Relaxed structures: P63/mmc Hf(10-10) on Pm-3m MgPd(110)

7 cells of Hf(10-10) on 8 of MgPd(110), with [1-21-6] along [1-13]; the film is strained by +0.9% and −1.1% in the plane and +0.1% along its normal. The learned potential PET-MAD placed the film on the substrate, for up to three pairs of terminations. DFT then relaxed up to 6 Å on each side of the interface, with the rest of the substrate held and the rest of the film rigid, and the same atoms of each slab alone.

The interface (Hf70Mg48Pd48), relaxed in r2SCAN+rVV10:
166
Lattice="-9.4266 -4.4437 0 6.2844 -8.8875 0 0 0 38.4" pbc="T T F"
Mg -3.143 -11.108 6.586
Mg 0 -11.108 6.586
Mg -6.285 -6.664 6.586
Mg -3.143 -6.664 6.586
Mg 0 -6.664 6.586
Mg 3.142 -6.664 6.586
Mg -3.143 -2.22 6.586
Mg 0 -2.22 6.586
Pd -4.713 -8.887 6.815
Pd -1.571 -8.887 6.815
Pd 1.571 -8.887 6.815
Pd 4.714 -8.887 6.815
Pd -7.855 -4.443 6.815
Pd -4.713 -4.443 6.815
Pd -1.571 -4.443 6.815
Pd 1.571 -4.443 6.815
Pd -1.571 -11.111 8.876
Mg -3.142 -8.889 8.912
Mg 0 -8.889 8.912
Mg 3.142 -8.889 8.912
Pd -4.713 -6.667 8.876
Pd -1.571 -6.667 8.876
Pd 1.571 -6.667 8.876
Pd 4.714 -6.667 8.876
Mg -6.284 -4.445 8.912
Mg -3.142 -4.445 8.912
Mg 0 -4.445 8.912
Mg 3.142 -4.445 8.912
Pd -4.713 -2.223 8.876
Pd -1.571 -2.223 8.876
Pd 1.571 -2.223 8.876
Mg 0 -0.001 8.912
Mg -3.142 -11.109 11.095
Mg 0 -11.109 11.095
Pd -4.713 -8.887 11.095
Pd -1.571 -8.887 11.095
Pd 1.571 -8.887 11.095
Pd 4.713 -8.887 11.095
Mg -6.284 -6.666 11.095
Mg -3.142 -6.666 11.095
Mg 0 -6.666 11.095
Mg 3.142 -6.666 11.095
Pd -7.856 -4.444 11.095
Pd -4.713 -4.444 11.095
Pd -1.571 -4.444 11.095
Pd 1.571 -4.444 11.095
Mg -3.142 -2.222 11.095
Mg 0 -2.222 11.095
Pd -4.69 -11.113 13.347
Pd -1.599 -11.096 13.301
Mg -6.235 -8.886 13.275
Mg -3.134 -8.878 13.332
Mg -0.007 -8.88 13.305
Mg 3.157 -8.882 13.301
Mg 6.272 -8.89 13.3
Pd -7.846 -6.666 13.283
Pd -4.707 -6.665 13.331
Pd -1.576 -6.664 13.33
Pd 1.565 -6.663 13.284
Mg -3.149 -4.451 13.33
Mg -6.275 -4.448 13.306
Mg -0.046 -4.443 13.275
Pd -4.684 -2.232 13.3
Pd -1.593 -2.217 13.345
Pd 1.576 -4.442 15.303
Mg 0.001 -11.108 15.422
Pd -4.698 -8.856 15.525
Pd 1.605 -8.92 15.452
Pd 4.715 -8.886 15.535
Mg 3.094 -6.677 15.539
Pd -1.587 -4.468 15.52
Pd -7.885 -4.404 15.453
Mg 0.054 -2.204 15.531
Pd -1.559 -8.855 15.551
Mg -3.139 -6.664 15.63
Mg 0.059 -6.704 15.596
Mg -6.34 -6.621 15.599
Pd -4.719 -4.473 15.553
Mg -3.088 -11.067 15.665
Mg -3.196 -2.257 15.662
Mg 0.202 -4.449 17.526
Mg 2.935 -4.426 17.54
Mg 0.139 -9.23 17.618
Mg -6.414 -4.102 17.621
Pd -4.83 -10.874 17.688
Pd -1.448 -2.44 17.675
Mg 3.189 -8.857 17.762
Mg -0.039 -0.021 17.757
Mg -3.074 -8.707 17.947
Pd -4.91 -6.707 17.886
Pd -1.36 -6.624 17.889
Mg -3.192 -4.623 17.95
Pd 1.539 -6.841 18.444
Pd -7.823 -6.478 18.46
Pd -2.106 -11.092 18.648
Pd -4.162 -2.237 18.646
Hf -0.516 -7.874 20.118
Hf 4.553 -7.322 20.108
Hf -5.739 -5.464 20.117
Hf -1.377 -1.574 20.103
Hf 0.012 -11.112 20.175
Hf -5.307 -8.578 20.152
Hf -0.943 -4.761 20.151
Hf -3.127 -6.665 20.834
Hf 2.217 -9.13 20.888
Hf 1.796 -5.982 20.916
Hf -8.471 -4.209 20.887
Hf 1.381 -2.917 20.923
Hf -2.686 -9.824 21.022
Hf -3.568 -3.51 21.02
Hf -5.163 -10.17 22.801
Hf -0.208 -9.511 22.812
Hf 4.73 -8.893 22.767
Hf -5.568 -7.001 22.782
Hf -0.682 -6.338 22.781
Hf -6.043 -3.828 22.811
Hf -1.089 -3.17 22.8
Hf -2.449 -11.442 23.665
Hf -2.906 -8.265 23.695
Hf 2.025 -7.612 23.678
Hf -8.276 -5.727 23.677
Hf -3.345 -5.072 23.695
Hf 1.588 -4.447 23.693
Hf -3.803 -1.897 23.666
Hf 0.017 -11.114 25.539
Hf -5.369 -8.575 25.539
Hf -0.432 -7.94 25.539
Hf 4.506 -7.305 25.539
Hf -5.818 -5.401 25.539
Hf -0.88 -4.766 25.539
Hf -1.329 -1.592 25.539
Hf -2.676 -9.844 26.458
Hf 2.262 -9.21 26.458
Hf -3.125 -6.67 26.458
Hf 1.813 -6.035 26.458
Hf -8.512 -4.131 26.458
Hf -3.574 -3.496 26.458
Hf 1.364 -2.861 26.458
Hf -5.149 -10.161 28.284
Hf -0.211 -9.526 28.284
Hf 4.727 -8.891 28.284
Hf -5.598 -6.986 28.284
Hf -0.66 -6.352 28.284
Hf -6.047 -3.812 28.284
Hf -1.109 -3.177 28.284
Hf -2.454 -11.432 29.227
Hf -2.903 -8.258 29.227
Hf 2.035 -7.623 29.227
Hf -8.29 -5.718 29.227
Hf -3.352 -5.083 29.227
Hf 1.586 -4.449 29.227
Hf -3.801 -1.909 29.227
Hf 0.018 -11.117 31.009
Hf -5.369 -8.578 31.009
Hf -0.431 -7.943 31.009
Hf 4.507 -7.308 31.009
Hf -5.818 -5.404 31.009
Hf -0.88 -4.769 31.009
Hf -1.329 -1.595 31.009
Hf -2.677 -9.847 31.902
Hf 2.26 -9.212 31.902
Hf -3.126 -6.673 31.902
Hf 1.811 -6.038 31.902
Hf -8.513 -4.133 31.902
Hf -3.575 -3.498 31.902
Hf 1.363 -2.864 31.902

The strained slab of P63/mmc Hf(10-10) alone (Hf70), relaxed in r2SCAN+rVV10:
70
Lattice="-9.4266 -4.4437 0 6.2844 -8.8875 0 0 0 25.6" pbc="T T F"
Hf 0.027 -11.123 6.917
Hf -5.36 -8.581 6.918
Hf -0.424 -7.949 6.919
Hf 4.516 -7.32 6.918
Hf -5.81 -5.414 6.919
Hf -0.87 -4.779 6.918
Hf -1.321 -1.597 6.918
Hf -2.667 -9.854 7.78
Hf 2.272 -9.22 7.779
Hf -3.115 -6.679 7.779
Hf 1.824 -6.045 7.779
Hf -8.5 -4.14 7.779
Hf -3.563 -3.506 7.78
Hf 1.373 -2.872 7.78
Hf -5.134 -10.172 9.58
Hf -0.196 -9.538 9.581
Hf 4.742 -8.903 9.582
Hf -5.583 -6.998 9.582
Hf -0.644 -6.363 9.581
Hf -6.031 -3.824 9.58
Hf -1.094 -3.189 9.581
Hf -2.44 -11.442 10.501
Hf -2.889 -8.268 10.501
Hf 2.049 -7.633 10.501
Hf -8.275 -5.728 10.501
Hf -3.338 -5.093 10.501
Hf 1.6 -4.459 10.501
Hf -3.787 -1.92 10.501
Hf 0.03 -11.126 12.346
Hf -5.357 -8.586 12.346
Hf -0.419 -7.951 12.346
Hf 4.518 -7.317 12.346
Hf -5.806 -5.412 12.346
Hf -0.868 -4.777 12.346
Hf -1.317 -1.603 12.346
Hf -2.664 -9.856 13.265
Hf 2.274 -9.221 13.265
Hf -3.113 -6.682 13.265
Hf 1.825 -6.047 13.265
Hf -8.499 -4.143 13.265
Hf -3.562 -3.508 13.265
Hf 1.376 -2.873 13.265
Hf -5.136 -10.172 15.091
Hf -0.199 -9.537 15.091
Hf 4.739 -8.902 15.091
Hf -5.585 -6.998 15.091
Hf -0.648 -6.363 15.091
Hf -6.034 -3.824 15.091
Hf -1.097 -3.189 15.091
Hf -2.442 -11.443 16.034
Hf -2.891 -8.269 16.034
Hf 2.047 -7.634 16.034
Hf -8.278 -5.73 16.034
Hf -3.34 -5.095 16.034
Hf 1.598 -4.46 16.034
Hf -3.789 -1.921 16.034
Hf 0.03 -11.128 17.816
Hf -5.357 -8.589 17.816
Hf -0.419 -7.954 17.816
Hf 4.519 -7.32 17.816
Hf -5.806 -5.415 17.816
Hf -0.868 -4.78 17.816
Hf -1.317 -1.606 17.816
Hf -2.665 -9.858 18.709
Hf 2.272 -9.223 18.709
Hf -3.114 -6.684 18.709
Hf 1.824 -6.049 18.709
Hf -8.501 -4.145 18.709
Hf -3.563 -3.51 18.709
Hf 1.375 -2.875 18.709
